Relaxed structures from a DFT study of these cases:
- the reaction O-[C3H9Si]* + Hf(NMe2)4 → O-Hf(NMe2)3* + [C3H9Si]NMe2 (Hf(NMe2)4 = tetrakis(dimethylamido)hafnium) at a full inhibitor layer of (dimethylamino)trimethylsilane (bound by SiMe3(NMe2) + H* → SiC3H9* + C2H7N; 0.7 per nm²) on methylated amorphous SiO2 (a model of SiOCH), with 2.8 Si-CH3 and 1.4 OH per nm²
- the reaction O-H* + Hf(NMe2)4 → O-Hf(NMe2)3* + HNMe2 (Hf(NMe2)4 = tetrakis(dimethylamido)hafnium) at a full inhibitor layer of (dimethylamino)trimethylsilane (bound by SiMe3(NMe2) + H* → SiC3H9* + C2H7N; 0.7 per nm²) on methylated amorphous SiO2 (a model of SiOCH), with 2.8 Si-CH3 and 1.4 OH per nm²
- tetrakis(dimethylamido)hafnium adsorbed on a full inhibitor layer of (dimethylamino)trimethylsilane (bound by SiMe3(NMe2) + H* → SiC3H9* + C2H7N; 0.7 per nm²) on methylated amorphous SiO2 (a model of SiOCH), with 2.8 Si-CH3 and 1.4 OH per nm²

They can include metastable forms and reference structures, such as a clean host or a free molecule. Learned potentials proposed many of the starting structures, and made any amorphous part.

A slab (C15H52HfN4O56Si30), relaxed in r2SCAN+rVV10 with the first 34 atoms held:
158
Lattice="12.0481 0 0 -0.1842 12.0409 0 0 0 30" pbc="T T F"
H 6.495 8.504 6
H 1.397 2.37 6.221
H 5.891 4.253 6.189
H 11.44 11.547 6.236
O 0.269 11.591 6.618
O 0.771 2.226 6.933
O 8.161 3.645 7.092
H 10.633 4.226 7.212
Si 6.606 3.958 7.436
Si 6.571 8.685 7.449
Si 0.771 0.764 7.654
O 7.192 10.182 7.744
H 2.94 4.14 7.884
Si 9.444 3.98 8.027
O 5.941 2.668 8.148
O 7.549 7.546 8.092
O 5.076 8.57 8.086
O 2.237 0.405 8.21
O 6.488 5.182 8.481
O 9.145 0.083 8.704
O 11.695 0.874 8.784
O 9.067 5.368 8.81
O 3.884 10.753 8.875
O 9.703 2.679 8.951
Si 7.654 6.183 8.968
Si 7.948 10.878 9.001
Si 3.326 0.06 9.346
Si 10.2 1.178 9.301
Si 4.285 9.267 9.312
O 8.806 9.659 9.647
O 2.968 8.441 9.835
O 6.863 11.426 10.101
O 5.329 9.28 10.562
O 2.308 11.819 10.685
Si 3.016 4.294 9.33
O 3.006 5.887 9.479
O 4.475 1.163 9.663
Si 5.369 2.513 9.671
O 4.384 3.743 9.992
O 1.798 3.582 10.134
O 7.308 6.457 10.519
Si 2.844 7.026 10.582
O 6.539 2.624 10.813
O 10.328 1.084 10.904
Si 9.199 9.476 11.211
O 1.398 6.81 11.287
O 11.725 3.26 11.542
O 10.681 10.02 11.459
O 4.127 7.037 11.589
Si 1.296 3.315 11.652
O 9.018 7.964 11.721
Si 7.093 11.466 11.715
Si 10.474 2.323 11.935
O 9.048 3.149 11.879
Si 4.968 8.402 11.92
Si 7.584 2.407 12.039
Si 7.675 7.085 11.957
Si 2 0.3 12.128
O 7.942 0.842 12.06
O 8.17 10.343 12.096
O 1.963 1.933 12.211
O 0.313 11.828 12.326
O 6.406 7.957 12.516
O 1.693 4.584 12.61
Si 1.162 6.127 12.746
O 5.862 11.28 12.746
Si 11.43 10.598 12.766
O 3.984 9.257 12.875
O 8.007 5.965 13.048
O 0.271 9.347 13.269
O 2.737 11.631 13.256
O 10.779 1.805 13.422
O 11.711 6.118 13.366
O 7.082 2.749 13.543
H 9.233 3.885 13.729
O 1.94 7.177 13.734
O 10.383 11.221 13.85
Si 3.351 10.297 13.951
Si 1.136 8.482 14.332
Si 5.958 11.251 14.411
Si 10.338 0.677 14.495
O 9.2 4.271 14.615
Si 8.527 5.761 14.581
H 7.016 9.096 14.639
H 2.818 4.017 14.748
H 4.579 4.005 14.73
O 8.79 0.995 14.837
H 8.252 10.342 14.76
O 6.245 0.724 14.949
Si 7.4 1.861 14.915
Si 11.323 6.474 14.947
O 2.251 9.519 14.868
O 9.733 6.8 14.963
C 7.232 10.089 15.038
O 4.515 10.738 14.953
H 3.705 5.503 15.125
C 3.704 4.417 15.26
O 0.07 7.861 15.378
H 6.256 5.499 15.474
H 6.911 7.12 15.73
O 11.252 0.796 15.804
H 11.508 4.162 15.784
C 7.151 6.054 15.756
H 0.921 5.118 16.124
C 11.875 5.142 16.089
H 7.156 10.04 16.127
H 3.883 8.111 16.187
H 4.491 2.103 16.388
H 2.729 2.213 16.358
C 7.278 2.784 16.493
H 6.419 3.458 16.524
H 10.778 9.787 16.533
H 8.181 3.347 16.717
N 3.702 4.065 16.663
C 3.633 2.625 16.833
H 7.41 5.799 16.785
H 5.031 7.034 16.998
H 9.271 10.561 17.031
H 1.438 11.323 16.955
H 11.526 5.343 17.104
C 4.223 7.759 17.169
Si 11.359 0.084 17.304
H 7.128 2.039 17.28
C 10.334 10.465 17.266
H 1.635 8.539 17.475
H 4.673 8.618 17.691
C 0.926 11.923 17.713
H 1.62 0.843 17.784
H 3.594 2.354 17.896
N 3.16 7.148 17.944
H 1.111 3.371 18.117
H 10.41 9.984 18.246
H 9.417 1.241 18.291
Hf 3.605 5.222 18.346
C 2.128 8.077 18.34
H 10.864 2.24 18.412
C 10.49 1.218 18.498
H 1.044 11.411 18.672
H 1.366 7.56 18.925
H 2.539 8.895 18.952
H 5.639 3.159 19.196
C 1.092 3.574 19.191
H 7.141 4.088 19.223
H 0.104 3.997 19.432
N 5.363 5.233 19.401
H 10.623 0.898 19.534
C 6.125 4.03 19.646
N 2.16 4.471 19.567
H 7.005 6.561 19.584
H 1.162 2.608 19.718
H 5.404 7.291 19.806
C 5.995 6.391 19.992
H 6.233 3.83 20.724
C 2.152 4.744 20.989
H 6.107 6.282 21.082
H 1.213 5.223 21.303
H 2.975 5.411 21.259
H 2.263 3.823 21.583

A slab (C15H52HfN4O56Si30), relaxed in r2SCAN+rVV10 with the first 34 atoms held:
158
Lattice="12.0481 0 0 -0.1842 12.0409 0 0 0 30" pbc="T T F"
H 6.495 8.504 6
H 1.397 2.37 6.221
H 5.891 4.253 6.189
H 11.44 11.547 6.236
O 0.269 11.591 6.618
O 0.771 2.226 6.933
O 8.161 3.645 7.092
H 10.633 4.226 7.212
Si 6.606 3.958 7.436
Si 6.571 8.685 7.449
Si 0.771 0.764 7.654
O 7.192 10.182 7.744
H 2.94 4.14 7.884
Si 9.444 3.98 8.027
O 5.941 2.668 8.148
O 7.549 7.546 8.092
O 5.076 8.57 8.086
O 2.237 0.405 8.21
O 6.488 5.182 8.481
O 9.145 0.083 8.704
O 11.695 0.874 8.784
O 9.067 5.368 8.81
O 3.884 10.753 8.875
O 9.703 2.679 8.951
Si 7.654 6.183 8.968
Si 7.948 10.878 9.001
Si 3.326 0.06 9.346
Si 10.2 1.178 9.301
Si 4.285 9.267 9.312
O 8.806 9.659 9.647
O 2.968 8.441 9.835
O 6.863 11.426 10.101
O 5.329 9.28 10.562
O 2.308 11.819 10.685
Si 3.016 4.296 9.33
O 3.008 5.89 9.475
O 4.473 1.163 9.662
Si 5.368 2.514 9.671
O 4.385 3.745 9.991
O 1.802 3.588 10.141
O 7.309 6.46 10.519
Si 2.848 7.025 10.582
O 6.536 2.624 10.813
O 10.328 1.087 10.903
Si 9.201 9.479 11.211
O 1.406 6.802 11.293
O 11.726 3.267 11.537
O 10.679 10.028 11.469
O 4.133 7.035 11.587
Si 1.297 3.315 11.657
O 9.021 7.966 11.72
Si 7.093 11.466 11.715
Si 10.47 2.334 11.925
O 9.043 3.155 11.868
Si 4.971 8.401 11.919
Si 7.582 2.41 12.038
Si 7.678 7.086 11.956
Si 2.003 0.296 12.131
O 7.938 0.845 12.064
O 8.172 10.346 12.096
O 1.958 1.929 12.212
O 0.32 11.818 12.341
O 6.409 7.959 12.519
O 1.696 4.577 12.626
O 5.864 11.272 12.746
Si 1.168 6.121 12.754
Si 11.426 10.597 12.781
O 3.985 9.252 12.873
O 8.011 5.963 13.043
O 0.245 9.334 13.291
O 2.747 11.631 13.255
O 10.77 1.817 13.411
O 11.716 6.119 13.373
O 7.083 2.756 13.543
H 9.242 3.884 13.739
O 1.943 7.174 13.741
Si 3.354 10.292 13.949
O 10.385 11.234 13.867
Si 1.131 8.475 14.341
Si 5.962 11.249 14.412
Si 10.337 0.696 14.494
O 9.205 4.275 14.621
Si 8.525 5.764 14.579
H 7.039 9.104 14.709
H 8.264 10.367 14.723
O 8.791 1.011 14.847
O 6.238 0.726 14.939
Si 7.392 1.863 14.913
H 4.483 3.759 14.95
O 2.25 9.516 14.858
H 2.761 4.127 14.982
Si 11.319 6.465 14.955
O 9.73 6.807 14.96
O 4.522 10.729 14.952
C 7.258 10.117 15.05
H 3.941 5.428 15.203
C 3.724 4.385 15.448
O 0.085 7.839 15.402
H 6.291 5.377 15.509
H 11.622 4.126 15.635
C 7.136 6.023 15.745
H 6.795 7.058 15.665
O 11.269 0.855 15.782
H 4.624 7.991 15.894
C 11.822 5.1 16.082
H 7.228 10.126 16.143
H 0.835 5.171 16.339
C 7.234 2.77 16.497
H 6.3 3.335 16.544
H 3.107 7.31 16.49
H 4.038 2.08 16.742
H 8.069 3.436 16.697
H 2.331 2.549 16.773
H 7.422 5.854 16.784
C 3.991 7.896 16.79
N 3.696 4.172 16.88
H 0.841 10.554 16.9
H 11.257 5.157 17.016
H 3.633 8.902 17.046
H 1.852 0.056 17.111
H 9.866 10.342 17.069
C 3.326 2.8 17.178
Si 11.447 0.325 17.342
H 7.192 2.012 17.284
C 0.843 11.481 17.478
H 6.541 8.22 17.646
H 8.887 11.706 17.623
C 9.854 11.209 17.736
N 4.673 7.26 17.897
H 0.155 2.535 18.109
H 10.459 2.373 18.304
H 3.304 2.622 18.259
C 11.411 1.846 18.41
Hf 3.761 5.542 18.422
C 5.769 8.046 18.41
H 0.298 7.274 18.451
H 1.057 11.22 18.518
H 1.85 8.095 18.674
H 6.188 3.885 18.802
H 5.427 9.034 18.752
H 9.921 10.838 18.761
H 0.14 4.843 19.066
N 1.898 6.039 19.084
C 1.207 7.308 19.072
H 6.237 7.536 19.253
H 11.552 1.613 19.468
H 1.606 4.022 19.617
C 1.074 4.981 19.629
C 5.877 3.896 19.85
N 4.684 4.698 20.026
H 0.897 7.608 20.085
H 5.719 2.85 20.157
H 6.717 4.285 20.444
H 0.797 5.183 20.676
C 4.26 4.733 21.408
H 3.359 5.338 21.517
H 4.043 3.724 21.793
H 5.037 5.163 22.057

A slab (C15H52HfN4O56Si30), relaxed in r2SCAN+rVV10 with the first 34 atoms held:
158
Lattice="12.0481 0 0 -0.1842 12.0409 0 0 0 30" pbc="T T F"
H 6.495 8.504 6
H 1.397 2.37 6.221
H 5.891 4.253 6.189
H 11.44 11.547 6.236
O 0.269 11.591 6.618
O 0.771 2.226 6.933
O 8.161 3.645 7.092
H 10.633 4.226 7.212
Si 6.606 3.958 7.436
Si 6.571 8.685 7.449
Si 0.771 0.764 7.654
O 7.192 10.182 7.744
H 2.94 4.14 7.884
Si 9.444 3.98 8.027
O 5.941 2.668 8.148
O 7.549 7.546 8.092
O 5.076 8.57 8.086
O 2.237 0.405 8.21
O 6.488 5.182 8.481
O 9.145 0.083 8.704
O 11.695 0.874 8.784
O 9.067 5.368 8.81
O 3.884 10.753 8.875
O 9.703 2.679 8.951
Si 7.654 6.183 8.968
Si 7.948 10.878 9.001
Si 3.326 0.06 9.346
Si 10.2 1.178 9.301
Si 4.285 9.267 9.312
O 8.806 9.659 9.647
O 2.968 8.441 9.835
O 6.863 11.426 10.101
O 5.329 9.28 10.562
O 2.308 11.819 10.685
Si 3.016 4.296 9.329
O 3.013 5.891 9.475
O 4.475 1.162 9.663
Si 5.368 2.514 9.671
O 4.382 3.743 9.992
O 1.796 3.589 10.133
O 7.311 6.456 10.521
Si 2.847 7.025 10.582
O 6.533 2.628 10.816
O 10.326 1.084 10.902
Si 9.2 9.479 11.212
O 1.4 6.806 11.286
O 11.72 3.267 11.528
O 10.681 10.023 11.469
Si 1.291 3.316 11.649
O 4.128 7.038 11.592
O 9.019 7.966 11.72
Si 7.094 11.469 11.715
Si 10.467 2.333 11.923
O 9.04 3.157 11.867
Si 4.97 8.404 11.92
Si 7.58 2.411 12.04
Si 7.677 7.087 11.958
Si 2 0.298 12.129
O 7.94 0.847 12.057
O 8.174 10.349 12.096
O 1.955 1.932 12.208
O 0.316 11.82 12.333
O 6.409 7.962 12.517
O 1.688 4.58 12.614
Si 1.161 6.126 12.747
Si 11.428 10.597 12.779
O 5.868 11.279 12.752
O 3.988 9.26 12.875
O 8.01 5.97 13.052
O 0.256 9.338 13.288
O 2.741 11.633 13.257
O 10.771 1.815 13.408
O 11.711 6.128 13.369
O 7.085 2.753 13.547
H 9.234 3.891 13.717
O 1.943 7.173 13.735
O 10.39 11.231 13.867
Si 3.354 10.297 13.953
Si 1.136 8.475 14.341
Si 5.962 11.255 14.418
Si 10.338 0.694 14.491
O 9.214 4.273 14.604
Si 8.535 5.762 14.584
H 2.887 4.161 14.683
H 7.025 9.102 14.71
H 8.259 10.356 14.735
O 8.788 0.999 14.834
Si 7.397 1.863 14.918
H 4.556 3.633 14.863
O 2.255 9.514 14.863
O 6.237 0.731 14.95
Si 11.329 6.465 14.957
O 9.74 6.802 14.971
O 4.52 10.738 14.956
H 4.141 5.347 15.059
C 7.25 10.113 15.056
C 3.802 4.329 15.264
O 0.09 7.843 15.401
H 6.314 5.372 15.54
H 11.511 4.135 15.715
H 6.823 7.051 15.706
O 11.265 0.862 15.781
C 7.162 6.015 15.768
H 4.664 7.994 15.933
C 11.864 5.103 16.07
H 7.216 10.115 16.149
H 0.907 5.081 16.155
H 2.017 2.71 16.378
H 3.143 7.222 16.381
C 7.275 2.766 16.508
H 3.629 2.008 16.607
H 6.334 3.316 16.597
H 8.106 3.444 16.68
N 3.573 4.127 16.678
H 7.464 5.833 16.801
C 3.985 7.811 16.779
C 2.968 2.83 16.921
H 0.973 10.692 16.858
H 9.99 10.266 17.021
H 11.473 5.262 17.079
H 3.579 8.785 17.085
H 1.872 0.231 17.173
Si 11.45 0.326 17.339
H 7.278 2.006 17.294
C 0.897 11.585 17.483
H 8.933 11.565 17.591
C 9.927 11.122 17.699
H 6.487 8.12 17.757
N 4.632 7.113 17.869
H 2.757 2.684 17.988
H -0.021 2.584 18.134
H 10.304 2.274 18.336
Hf 3.732 5.36 18.301
C 11.297 1.826 18.427
H 1.817 7.83 18.506
C 5.69 7.883 18.476
H 1.101 11.284 18.513
H 0.246 7.021 18.553
H 10.011 10.74 18.719
H 5.205 2.555 18.761
H 5.319 8.84 18.871
N 1.901 5.818 19.116
C 1.225 7.095 19.054
H 6.142 7.327 19.3
H 0.143 4.661 19.397
H 11.464 1.589 19.48
C 5.338 3.031 19.733
N 4.747 4.349 19.741
H 6.417 3.067 19.942
H 1.645 3.896 19.936
C 1.122 4.855 19.861
H 1.036 7.503 20.06
H 4.885 2.378 20.495
H 0.924 5.2 20.888
C 4.856 4.986 21.039
H 4.369 5.967 21.035
H 5.905 5.138 21.333
H 4.378 4.388 21.829

A slab (C7H28O56Si30), relaxed in r2SCAN+rVV10 with the first 34 atoms held:
121
Lattice="12.0481 0 0 -0.1842 12.0409 0 0 0 27.5" pbc="T T F"
H 6.495 8.504 6
H 1.397 2.37 6.221
H 5.891 4.253 6.189
H 11.44 11.547 6.235
O 0.269 11.591 6.618
O 0.771 2.226 6.933
O 8.161 3.645 7.092
H 10.633 4.226 7.212
Si 6.606 3.958 7.436
Si 6.571 8.685 7.449
Si 0.771 0.764 7.654
O 7.192 10.182 7.743
H 2.94 4.14 7.884
Si 9.444 3.98 8.027
O 5.941 2.668 8.148
O 7.549 7.546 8.092
O 5.076 8.57 8.086
O 2.237 0.405 8.21
O 6.488 5.182 8.481
O 9.145 0.083 8.704
O 11.695 0.874 8.784
O 9.067 5.368 8.81
O 3.884 10.753 8.875
O 9.703 2.679 8.951
Si 7.654 6.183 8.968
Si 7.948 10.878 9
Si 3.326 0.06 9.347
Si 10.2 1.178 9.301
Si 4.285 9.267 9.312
O 8.806 9.659 9.647
O 2.968 8.441 9.835
O 6.863 11.426 10.101
O 5.329 9.28 10.562
O 2.308 11.819 10.685
Si 3.018 4.299 9.33
O 3.014 5.893 9.469
O 4.473 1.164 9.662
Si 5.367 2.514 9.67
O 4.386 3.746 9.99
O 1.805 3.599 10.15
O 7.306 6.461 10.517
Si 2.848 7.024 10.581
O 6.534 2.622 10.814
O 10.325 1.088 10.903
Si 9.202 9.48 11.212
O 1.406 6.793 11.29
O 11.725 3.267 11.532
O 10.681 10.026 11.475
O 4.132 7.034 11.586
Si 1.297 3.317 11.664
O 9.02 7.966 11.719
Si 7.094 11.467 11.715
Si 10.467 2.339 11.921
O 9.039 3.158 11.866
Si 4.968 8.402 11.918
Si 7.581 2.409 12.038
Si 7.674 7.091 11.951
Si 2.004 0.295 12.132
O 7.939 0.844 12.065
O 8.174 10.348 12.096
O 1.962 1.93 12.212
O 0.315 11.829 12.333
O 6.408 7.963 12.516
O 1.683 4.575 12.644
O 5.865 11.271 12.745
Si 1.155 6.122 12.753
Si 11.43 10.605 12.782
O 3.978 9.252 12.869
O 8.004 5.966 13.037
O 0.265 9.353 13.293
O 2.737 11.62 13.261
O 10.766 1.826 13.409
O 11.696 6.13 13.36
O 7.082 2.751 13.545
O 1.929 7.172 13.74
H 9.214 3.889 13.756
O 10.393 11.242 13.872
Si 3.354 10.284 13.957
Si 1.133 8.478 14.347
Si 5.966 11.242 14.411
Si 10.341 0.706 14.494
O 9.167 4.284 14.637
Si 8.501 5.778 14.579
H 7.089 9.113 14.635
H 8.278 10.401 14.762
O 6.243 0.718 14.943
O 8.795 1.013 14.85
Si 7.393 1.858 14.914
Si 11.302 6.481 14.941
O 2.262 9.5 14.878
O 9.711 6.813 14.963
C 7.268 10.11 15.039
O 4.529 10.718 14.95
H 6.233 5.464 15.44
O 0.063 7.854 15.39
H 11.454 4.158 15.731
C 7.098 6.063 15.728
H 6.806 7.114 15.683
O 11.273 0.881 15.779
H 0.876 5.083 16.1
C 11.832 5.124 16.063
H 7.199 10.058 16.128
C 7.245 2.77 16.499
H 6.336 3.37 16.53
H 8.1 3.408 16.702
H 7.355 5.835 16.763
H 1.012 10.774 16.921
H 11.476 5.303 17.08
H 10.03 10.297 17.058
H 1.868 0.341 17.181
Si 11.451 0.383 17.349
H 7.168 2.019 17.29
C 0.913 11.684 17.517
H 8.944 11.594 17.573
C 9.94 11.167 17.716
H -0.017 2.631 18.187
H 10.289 2.364 18.261
C 11.262 1.892 18.421
H 1.129 11.424 18.556
H 10.005 10.81 18.747
H 11.345 1.645 19.481

A slab (C15H52HfN4O56Si30), relaxed in r2SCAN+rVV10 with the first 34 atoms held:
158
Lattice="12.0481 0 0 -0.1842 12.0409 0 0 0 30" pbc="T T F"
H 6.495 8.504 6
H 1.397 2.37 6.221
H 5.891 4.253 6.189
H 11.44 11.547 6.235
O 0.269 11.591 6.618
O 0.771 2.226 6.933
O 8.161 3.645 7.092
H 10.633 4.226 7.212
Si 6.606 3.958 7.436
Si 6.571 8.685 7.449
Si 0.771 0.764 7.654
O 7.192 10.182 7.744
H 2.94 4.14 7.884
Si 9.444 3.98 8.027
O 5.941 2.668 8.148
O 7.549 7.546 8.092
O 5.076 8.57 8.086
O 2.237 0.405 8.21
O 6.488 5.182 8.481
O 9.145 0.083 8.704
O 11.695 0.874 8.784
O 9.067 5.368 8.81
O 3.884 10.753 8.875
O 9.703 2.679 8.951
Si 7.654 6.183 8.968
Si 7.948 10.878 9.001
Si 3.326 0.06 9.346
Si 10.2 1.178 9.301
Si 4.285 9.267 9.312
O 8.806 9.659 9.647
O 2.968 8.441 9.835
O 6.863 11.426 10.101
O 5.329 9.28 10.562
O 2.308 11.819 10.685
Si 3.027 4.288 9.322
O 3.048 5.885 9.452
O 4.472 1.161 9.663
Si 5.365 2.513 9.66
O 4.387 3.742 9.993
O 1.817 3.558 10.118
O 7.32 6.365 10.549
Si 2.862 7.015 10.556
O 6.549 2.646 10.762
O 10.359 1.101 10.902
O 1.396 6.762 11.212
Si 9.185 9.474 11.209
O 11.76 3.281 11.535
O 10.663 9.988 11.54
Si 1.328 3.288 11.64
O 4.12 7.044 11.591
O 9.006 7.94 11.615
O 9.066 3.207 11.715
Si 7.101 11.504 11.728
Si 10.466 2.386 11.892
Si 4.989 8.394 11.926
O 7.953 0.893 12.007
Si 7.63 2.472 11.951
Si 7.702 7.042 11.966
Si 1.965 0.262 12.122
O 8.162 10.355 12.097
O 1.953 1.895 12.219
O 0.277 11.8 12.321
O 6.427 7.933 12.496
O 1.78 4.554 12.583
Si 1.187 6.076 12.666
Si 11.395 10.601 12.838
O 5.915 11.347 12.83
O 4.06 9.248 12.937
O 8.12 6.087 13.199
O 2.651 11.532 13.242
O 11.733 5.994 13.281
O 10.707 1.885 13.4
O 7.14 2.875 13.438
O 0.189 9.355 13.443
O 1.92 7.161 13.645
H 10.085 8.344 13.861
O 10.386 11.293 13.917
H 8.497 9.078 14.007
Si 3.323 10.251 13.978
H 4.869 4.639 14.387
Si 1.104 8.386 14.371
Si 10.252 0.762 14.467
C 9.192 8.397 14.483
Si 5.861 11.455 14.495
O 8.674 0.983 14.715
Si 8.579 6.671 14.682
Si 7.381 1.99 14.8
H 5.173 6.341 14.751
O 6.11 0.981 14.918
Si 11.526 6.085 14.924
O 2.264 9.399 14.894
H 3.548 5.675 14.956
O 4.409 10.892 14.962
C 4.618 5.46 15.078
O 9.946 5.89 15.221
H 8.086 10.649 15.302
O 0.089 7.58 15.373
H 9.49 8.82 15.442
H 6.829 9.393 15.413
H -0.032 3.774 15.535
C 7.037 10.461 15.496
H 1.446 4.748 15.558
H 1.965 0.203 15.655
O 11.049 1.031 15.826
C 0.383 4.749 15.805
O 7.446 6.452 15.773
H 4.357 3.105 16.136
H 8.484 3.67 16.163
C 7.57 3.078 16.254
H 6.705 3.75 16.323
H 4.443 8.078 16.273
H 1.95 1.801 16.395
N 4.933 5.115 16.455
H 11.591 10.139 16.507
H 6.821 10.749 16.532
C 1.732 0.745 16.574
C 4.197 3.932 16.848
H 3.113 4.116 16.879
H 0.296 4.872 16.888
Si 12.006 0.507 17.064
H 7.626 2.467 17.156
H 4.681 9.57 17.182
H 2.421 0.387 17.344
H 9.255 6.114 17.291
C 4.514 8.49 17.281
H 8.428 8.382 17.431
C 11.41 10.76 17.388
Hf 6.42 6.076 17.493
H 10.353 10.658 17.65
H 4.509 3.588 17.834
H 3.531 8.353 17.761
N 5.572 7.845 18.03
N 8.807 6.429 18.149
H 10.06 8.158 18.116
C 9.002 7.891 18.216
H -0.047 10.348 18.21
H 11.774 2.614 18.325
C 11.569 1.562 18.537
H 10.508 1.468 18.784
H 7.877 3.506 19.119
H 9.574 4.714 19.098
N 6.301 4.891 19.186
H 8.642 8.251 19.18
C 9.488 5.784 19.279
C 5.742 8.436 19.336
H 6.109 9.474 19.274
H 0.099 1.281 19.42
H 10.493 6.195 19.428
H 4.506 5.951 19.535
H 6.34 2.839 19.673
C 6.985 3.734 19.702
H 6.456 7.864 19.937
H 4.795 8.464 19.899
H 4.448 4.246 19.998
C 5.096 5.136 19.965
H 8.905 5.933 20.188
H 7.294 3.864 20.752
H 5.331 5.404 21.007

A slab (C13H45HfN3O56Si30), relaxed in r2SCAN+rVV10 with the first 34 atoms held:
148
Lattice="12.0481 0 0 -0.1842 12.0409 0 0 0 30" pbc="T T F"
H 6.495 8.504 6
H 1.397 2.37 6.221
H 5.891 4.253 6.189
H 11.44 11.547 6.235
O 0.269 11.591 6.618
O 0.771 2.226 6.933
O 8.161 3.645 7.092
H 10.633 4.226 7.212
Si 6.606 3.958 7.436
Si 6.571 8.685 7.449
Si 0.771 0.764 7.654
O 7.192 10.182 7.744
H 2.94 4.14 7.884
Si 9.444 3.98 8.027
O 5.941 2.668 8.148
O 7.549 7.546 8.092
O 5.076 8.57 8.086
O 2.237 0.405 8.21
O 6.488 5.182 8.481
O 9.145 0.083 8.704
O 11.695 0.874 8.784
O 9.067 5.368 8.81
O 3.884 10.753 8.875
O 9.703 2.679 8.951
Si 7.654 6.183 8.968
Si 7.948 10.878 9.001
Si 3.326 0.06 9.346
Si 10.2 1.178 9.301
Si 4.285 9.267 9.312
O 8.806 9.659 9.647
O 2.968 8.441 9.835
O 6.863 11.426 10.101
O 5.329 9.28 10.562
O 2.308 11.819 10.685
Si 3.018 4.286 9.323
O 3.021 5.882 9.463
O 4.472 1.163 9.665
Si 5.363 2.517 9.66
O 4.382 3.745 9.991
O 1.812 3.546 10.117
O 7.328 6.371 10.55
Si 2.856 7.018 10.564
O 6.549 2.663 10.761
O 10.36 1.099 10.904
O 1.399 6.776 11.244
Si 9.192 9.484 11.208
O 10.67 10.004 11.528
Si 1.33 3.281 11.643
O 11.763 3.27 11.552
O 4.127 7.039 11.586
O 9.015 7.951 11.622
O 9.072 3.201 11.736
Si 7.099 11.505 11.728
Si 10.47 2.373 11.908
Si 4.992 8.391 11.922
O 7.943 0.898 11.994
Si 7.627 2.476 11.952
Si 7.71 7.053 11.963
Si 1.985 0.262 12.128
O 8.167 10.363 12.097
O 1.967 1.894 12.224
O 0.302 11.793 12.348
O 6.431 7.936 12.495
O 1.787 4.549 12.581
Si 1.193 6.069 12.691
Si 11.408 10.591 12.836
O 5.914 11.344 12.831
O 4.062 9.237 12.935
O 8.125 6.103 13.201
O 2.698 11.54 13.231
O 11.745 5.975 13.313
O 10.72 1.863 13.414
O 7.125 2.874 13.438
O 0.192 9.326 13.416
O 1.937 7.138 13.682
H 10.116 8.388 13.911
O 10.398 11.275 13.918
H 8.516 9.106 14.01
Si 3.336 10.246 13.976
H 4.866 5.506 14.395
Si 1.105 8.377 14.371
Si 10.237 0.738 14.472
H 4.762 3.742 14.474
C 9.201 8.428 14.5
Si 5.863 11.453 14.496
O 8.653 0.963 14.669
H 3.313 4.73 14.705
Si 8.592 6.707 14.674
Si 7.375 1.979 14.796
O 6.091 0.983 14.916
C 4.386 4.672 14.923
O 2.253 9.414 14.875
Si 11.507 6.093 14.954
O 4.427 10.858 14.976
O 9.921 5.899 15.217
H 8.108 10.655 15.244
H 1.834 0.166 15.347
O 0.08 7.592 15.376
H 6.843 9.423 15.446
H 9.458 8.834 15.479
C 7.068 10.49 15.488
H -0.005 3.792 15.583
H 1.426 4.831 15.727
O 7.391 6.542 15.724
O 10.968 0.985 15.873
C 0.348 4.782 15.886
H 1.878 1.786 16.029
H 8.421 3.755 16.081
C 1.716 0.733 16.272
C 7.607 3.048 16.259
N 4.652 4.733 16.351
H 11.583 10.116 16.381
H 6.696 3.607 16.482
H 6.902 10.82 16.518
H 4.42 2.654 16.664
H 2.515 0.417 16.947
Si 0.025 0.457 16.984
H 2.982 3.622 17.015
H 0.164 4.896 16.957
Hf 5.908 6.178 16.982
H 2.791 6.885 17.023
H 7.865 2.442 17.129
C 4.079 3.619 17.071
H 2.804 8.654 17.151
C 11.58 10.691 17.31
N 4.665 7.709 17.475
C 3.22 7.728 17.568
H 4.931 9.805 17.606
H 10.609 10.534 17.787
H 0.298 10.263 17.963
H 4.361 3.663 18.126
H 8.602 5.2 18.058
H 6.343 8.839 18.063
C 5.248 8.877 18.103
H 11.958 2.537 18.307
C 11.802 1.476 18.516
H 2.883 7.663 18.616
N 6.67 5.624 18.774
H 10.785 1.356 18.896
C 8.031 5.176 18.99
H 4.962 8.951 19.164
H 0.444 1.188 19.313
H 8.065 4.147 19.376
H 8.551 5.816 19.718
H 4.899 6.034 19.823
C 5.912 5.663 20.006
H 5.828 4.665 20.461
H 6.382 6.322 20.751
